Relaxed point defects in AgCON (P21/m)

Each is one defect in a periodic cell, named by the atoms that it adds and removes. Nearby atoms may have rearranged, and its site needn't be the most stable one. Unless it was free, the lattice is the bulk crystal's, which may come from another functional.

Ag in place of one O atom (Ag17C16N16O15, charge +1), loosely relaxed in r2SCAN+rVV10:
64
Lattice="-6.3737 6.1127 5.3942 6.3737 6.1127 -5.3942 -6.7187 6.1127 -5.8113" pbc="T T T"
O -1.638 10.758 -9.183
C -2.527 13.74 -8.916
C -1.261 10.706 -8.048
O -2.17 13.739 -7.776
N -4.176 10.655 -7.03
N -0.913 10.648 -6.898
Ag -6.637 12.196 -5.869
Ag -6.635 15.299 -5.861
Ag -6.733 6.175 -5.78
Ag -6.723 9.097 -5.775
Ag -3.354 9.16 -5.774
Ag -3.523 12.211 -5.753
Ag -0.097 9.128 -5.677
Ag -3.528 15.261 -5.74
Ag 3.062 9.142 -5.526
Ag -0.479 12.122 -5.444
N -5.959 13.742 -4.597
N -2.624 7.629 -4.519
N -2.741 13.734 -4.473
N -5.954 7.631 -4.421
N 0.635 7.618 -4.389
N 3.886 7.627 -4.272
O -8.021 10.604 -3.789
O -4.797 4.529 -3.636
O -4.791 10.755 -3.635
O -1.528 4.493 -3.517
O 1.756 4.476 -3.485
O -1.522 10.721 -3.516
C -8.791 13.734 -3.533
C -5.577 13.734 -3.456
C -2.246 7.629 -3.378
C -5.567 7.63 -3.309
C -2.391 13.733 -3.319
C 0.989 7.624 -3.239
C -7.641 10.653 -2.655
C -4.368 4.583 -2.525
C -4.364 10.682 -2.524
C -1.098 4.51 -2.4
C 2.165 4.51 -2.36
C -1.096 10.728 -2.398
O -8.365 13.733 -2.42
O -5.161 13.727 -2.335
O -1.851 7.63 -2.247
O -1.993 13.733 -2.192
O 1.381 7.63 -2.109
N -10.549 10.709 -1.625
N -7.29 10.707 -1.506
N -3.964 4.621 -1.389
N -3.964 10.624 -1.388
N -0.708 4.528 -1.263
Ag -4.994 7.642 -1.341
N -0.708 10.734 -1.259
Ag -9.729 12.204 -0.377
Ag -6.472 12.226 -0.284
Ag -3.085 6.034 -0.094
Ag -3.064 9.222 -0.095
Ag -3.306 12.22 -0.131
Ag -6.871 9.238 -0.045
N -5.926 7.624 1.03
N -2.473 7.623 1.142
O -4.638 4.648 1.927
C -5.413 7.623 2.122
C -4.219 4.622 3.048
O -4.902 7.623 3.197

Ag in place of one N atom (Ag17C16N15O16, charge +2), loosely relaxed in r2SCAN+rVV10:
64
Lattice="-6.3737 6.1127 5.3942 6.3737 6.1127 -5.3942 -6.7187 6.1127 -5.8113" pbc="T T T"
O -1.625 10.982 -9.087
C -2.694 13.774 -8.829
C -1.253 10.883 -7.953
O -2.324 13.77 -7.7
N -4.22 10.62 -6.875
N -0.908 10.787 -6.804
Ag -3.192 9.196 -5.691
Ag -6.124 9.301 -5.715
Ag -3.425 15.227 -5.692
Ag -0.156 9.224 -5.591
Ag -3.564 12.195 -5.594
Ag 2.918 9.248 -5.421
Ag 2.78 6.041 -5.345
N -6.071 13.839 -4.535
C -5.992 7.586 -4.431
N -2.699 7.597 -4.412
N -2.753 13.714 -4.376
N 0.541 7.659 -4.347
N 3.686 7.662 -4.181
O -7.859 10.37 -3.774
O -4.775 4.451 -3.608
O -4.765 10.65 -3.649
O -1.484 4.527 -3.387
C -8.875 13.794 -3.42
C -5.66 13.798 -3.404
O 1.777 4.614 -3.348
O -5.937 7.602 -3.275
C -2.353 7.615 -3.258
O -1.403 10.767 -3.34
C 0.848 7.698 -3.181
C -2.412 13.829 -3.234
C -7.522 10.521 -2.639
C -4.377 4.601 -2.484
C -4.376 10.625 -2.516
C -1.065 4.527 -2.267
O -8.42 13.805 -2.311
O -5.217 13.758 -2.293
C 2.162 4.563 -2.221
C -1.048 10.872 -2.209
O -2.004 7.631 -2.116
O -2.04 13.969 -2.103
O 1.202 7.745 -2.042
N -10.424 10.705 -1.58
N -7.225 10.67 -1.479
N -4.014 10.614 -1.371
N -4.017 4.713 -1.348
N -0.678 4.516 -1.124
N -0.719 11.003 -1.048
Ag -9.183 12.104 -0.428
Ag -6.392 12.227 -0.279
Ag -0.976 0.924 -0.187
Ag -6.581 6.168 -0.088
Ag -3.308 9.137 -0.06
Ag -6.575 9.189 -0.09
Ag -11.852 11.806 -0.09
Ag -3.231 6.156 -0.046
Ag -0.08 6.193 0.02
Ag -0.228 9.282 0.132
N -5.868 7.677 1.201
N -2.581 7.67 1.269
O -4.619 4.577 2.014
C -5.455 7.645 2.326
C -4.153 4.581 3.109
O -5.024 7.611 3.447

Ag in place of one N atom (Ag17C16N15O16, charge +1, atomic moments summing to 0.7 μB), relaxed in r2SCAN+rVV10:
64
Lattice="-6.3737 6.1127 5.3942 6.3737 6.1127 -5.3942 -6.7187 6.1127 -5.8113" pbc="T T T"
O -1.699 10.838 -9.09
O 1.639 10.418 -8.884
C -2.621 13.737 -8.757
C -1.266 10.795 -7.976
O -2.263 13.793 -7.625
N -4.137 10.662 -6.94
N -0.859 10.751 -6.845
Ag -3.378 9.149 -5.684
Ag -6.34 9.278 -5.676
Ag -3.503 15.237 -5.65
Ag 5.466 6.817 -5.577
Ag -3.477 12.172 -5.604
Ag -0.208 9.218 -5.543
Ag -5.269 5.842 -5.348
Ag 2.854 5.98 -5.285
Ag 3.055 9.163 -5.344
N -6.052 13.906 -4.546
C -5.946 7.643 -4.374
N -2.705 7.63 -4.406
N -2.755 13.727 -4.372
N 0.562 7.685 -4.304
N 3.765 7.57 -4.106
O -8.04 10.536 -3.742
O -4.856 10.817 -3.622
O -1.537 10.723 -3.506
C -8.872 13.803 -3.46
O -1.476 4.555 -3.411
O 1.727 4.592 -3.368
C -5.657 13.821 -3.411
C -2.36 7.645 -3.254
O -5.895 7.731 -3.184
C -2.377 13.826 -3.239
C 0.898 7.697 -3.148
C -7.645 10.63 -2.624
C -4.465 10.725 -2.497
C -4.326 4.467 -2.377
C -1.192 10.783 -2.362
C -1.039 4.569 -2.297
C 2.17 4.572 -2.257
O -5.23 13.739 -2.297
O -8.429 13.799 -2.347
O -2.003 7.651 -2.112
O -1.971 13.942 -2.118
O 1.275 7.715 -2.015
N -10.557 10.715 -1.502
N -7.294 10.737 -1.472
N -4.113 10.647 -1.349
N -3.95 4.604 -1.246
N -0.632 4.577 -1.164
N -0.874 10.877 -1.202
Ag -9.012 12.089 -0.42
Ag -6.284 12.253 -0.293
Ag -6.531 6.172 -0.191
Ag -6.618 9.202 -0.157
Ag -3.31 9.134 -0.123
Ag -3.213 6.134 -0.03
Ag -0.009 6.234 -0.002
Ag -0.156 9.358 0.089
N -5.867 7.686 1.102
N -2.561 7.695 1.224
O -4.653 4.584 2.053
C -5.435 7.656 2.223
C -4.245 4.59 3.172
O -4.985 7.628 3.33

C in place of one O atom (Ag16C17N16O15, charge -2), loosely relaxed in r2SCAN+rVV10:
64
Lattice="-6.3737 6.1127 5.3942 6.3737 6.1127 -5.3942 -6.7187 6.1127 -5.8113" pbc="T T T"
O -1.786 10.47 -9.144
O 1.531 10.437 -8.952
C -2.508 13.871 -8.637
C -1.392 10.413 -8.01
O -2.239 13.914 -7.474
N -4.157 10.703 -7.028
N -1.036 10.397 -6.867
Ag -0.279 12.301 -5.991
Ag -6.751 9.147 -5.751
Ag -3.482 6.157 -5.673
Ag -3.409 12.137 -5.676
Ag -3.891 9.063 -5.601
Ag -3.559 15.335 -5.606
Ag -0.06 9.115 -5.518
Ag -0.129 6.084 -5.42
Ag 3.369 6.275 -5.402
N -5.683 7.654 -4.707
N -2.494 7.671 -4.508
N -6.116 13.762 -4.505
N -2.922 13.722 -4.361
N 0.743 7.617 -4.236
N 3.94 7.73 -3.991
C -9.028 13.576 -3.715
O -8.081 10.746 -3.611
O -1.493 10.69 -3.55
O -1.527 4.588 -3.497
O 1.766 4.559 -3.479
O -4.785 10.882 -3.53
C -5.536 7.523 -3.437
C -2.121 7.7 -3.368
C -5.728 13.735 -3.369
C -2.458 13.748 -3.255
C 1.061 7.625 -3.079
O -8.694 13.561 -2.566
C -7.66 10.781 -2.489
C -4.383 4.34 -2.448
C -1.131 4.563 -2.371
C -1.063 10.731 -2.437
C -4.299 10.927 -2.438
C 2.171 4.577 -2.347
O -1.664 7.746 -2.258
O -5.311 13.706 -2.25
C -5.337 7.365 -2.193
O -2.009 13.774 -2.146
O 1.425 7.632 -1.939
N -10.542 10.721 -1.591
N -7.276 10.774 -1.351
N -3.945 4.412 -1.334
N -0.664 10.763 -1.303
N -3.829 10.974 -1.333
N -0.752 4.544 -1.231
Ag -3.853 6.807 -0.77
Ag -6.051 8.971 -0.839
Ag -12.939 12.256 -0.476
Ag -3.186 9.354 -0.05
Ag -0.022 9.222 0.02
Ag -3.118 3.142 0.097
Ag -0.128 6.096 0.061
N -2.577 7.476 0.923
N -6.195 7.609 1.16
O -4.573 4.597 1.944
C -5.6 7.622 2.197
C -4.184 4.607 3.075
O -5.007 7.647 3.252

C in place of one O atom (Ag16C17N16O15, charge -1, atomic moments summing to 0.7 μB), loosely relaxed in r2SCAN+rVV10:
64
Lattice="-6.3737 6.1127 5.3942 6.3737 6.1127 -5.3942 -6.7187 6.1127 -5.8113" pbc="T T T"
O -1.759 10.577 -9.168
O 1.562 10.477 -8.976
C -2.49 13.815 -8.709
C -1.35 10.544 -8.041
O -2.162 13.806 -7.558
N -4.172 10.702 -7.032
N -0.98 10.534 -6.9
Ag -6.613 9.168 -5.751
Ag -0.352 12.288 -5.766
Ag -6.691 15.28 -5.828
Ag -3.45 6.123 -5.715
Ag -3.516 9.155 -5.74
Ag -3.544 12.21 -5.688
Ag -3.512 15.326 -5.656
Ag -0.044 9.156 -5.597
Ag -0.172 6.081 -5.454
Ag 3.271 6.277 -5.441
N -5.957 7.585 -4.553
N -2.704 7.668 -4.466
N -6.103 13.748 -4.486
N -2.9 13.739 -4.374
N 0.631 7.639 -4.275
N 3.914 7.721 -4.053
C -9.01 13.613 -3.669
O -8.062 10.726 -3.634
O -1.492 10.672 -3.567
O -4.77 10.813 -3.557
O -1.52 4.588 -3.477
O 1.747 4.557 -3.48
C -2.26 7.673 -3.35
C -5.712 13.731 -3.351
C -5.658 7.508 -3.347
C -2.447 13.754 -3.262
C 1.001 7.645 -3.132
C -4.358 4.38 -2.471
C -7.649 10.748 -2.51
C -1.048 10.691 -2.458
C -4.29 10.86 -2.464
O -8.662 13.6 -2.522
C -1.095 4.56 -2.362
C 2.155 4.571 -2.355
O -1.783 7.679 -2.253
O -5.295 13.71 -2.232
O -1.996 13.766 -2.154
C -5.324 7.426 -2.104
O 1.404 7.651 -2.006
N -10.527 10.714 -1.618
N -3.927 4.452 -1.352
N -7.276 10.73 -1.367
N -3.827 10.906 -1.354
N -0.632 10.699 -1.331
N -0.684 4.536 -1.232
Ag -6.011 9.018 -0.699
Ag -3.903 6.749 -0.64
Ag -12.945 12.165 -0.448
Ag -3.079 9.343 -0.079
Ag -3.098 3.154 0.058
Ag -0.111 6.089 0.079
N -2.583 7.505 0.977
N -6.147 7.622 1.193
O -4.566 4.625 1.921
C -5.599 7.632 2.256
C -4.172 4.617 3.049
O -5.055 7.658 3.334

C in place of one N atom (Ag16C17N15O16, charge -1), loosely relaxed in r2SCAN+rVV10:
64
Lattice="-6.3737 6.1127 5.3942 6.3737 6.1127 -5.3942 -6.7187 6.1127 -5.8113" pbc="T T T"
O -1.738 10.593 -9.127
C -2.451 13.754 -8.814
C -1.297 10.589 -8.014
O -1.951 13.755 -7.728
N -4.094 10.714 -7.005
N -0.874 10.589 -6.891
Ag -3.354 12.191 -5.717
Ag -0.141 12.191 -5.71
Ag -4.001 6.232 -5.544
Ag -0.224 6.17 -5.512
Ag -3.997 9.048 -5.55
Ag -0.226 9.114 -5.513
Ag 3.099 6.121 -5.409
Ag 6.287 6.161 -5.385
Ag 3.095 9.157 -5.41
C -5.79 7.64 -4.674
N -2.421 7.64 -4.559
N -6.014 13.751 -4.56
N -2.717 13.752 -4.442
N 0.673 7.642 -4.247
N 3.772 7.641 -4.097
O -8.11 10.795 -3.731
O -4.816 4.399 -3.598
O -4.812 10.879 -3.596
O -1.54 4.569 -3.536
O -1.536 10.707 -3.534
C -8.914 13.751 -3.533
O 1.746 4.585 -3.425
C -5.55 7.642 -3.414
C -2.184 7.639 -3.381
C -5.604 13.751 -3.431
C -2.309 13.753 -3.312
C 1.027 7.642 -3.1
C -7.669 10.804 -2.618
C -4.385 4.469 -2.486
C -4.381 10.811 -2.484
C -1.141 4.569 -2.408
C -1.139 10.711 -2.406
O -8.531 13.75 -2.405
C 2.191 4.602 -2.311
O -5.165 13.752 -2.319
O -5.251 7.644 -2.243
O -1.884 7.638 -2.213
O -1.88 13.754 -2.197
O 1.424 7.642 -1.97
N -10.468 10.679 -1.608
N -7.247 10.808 -1.495
N -3.977 4.533 -1.358
N -3.974 10.747 -1.356
N -0.777 4.562 -1.263
N -0.775 10.719 -1.261
Ag -9.725 9.201 -0.319
Ag -6.519 9.214 -0.318
Ag -3.265 6.117 -0.151
Ag -3.263 9.164 -0.152
Ag -0.087 3.008 0.012
Ag -0.013 6.087 -0.008
Ag -0.024 9.194 -0.008
N -5.837 7.642 0.928
N -2.542 7.64 1.125
O -4.624 4.589 1.97
C -5.42 7.643 2.058
C -4.181 4.569 3.086
O -4.98 7.645 3.164
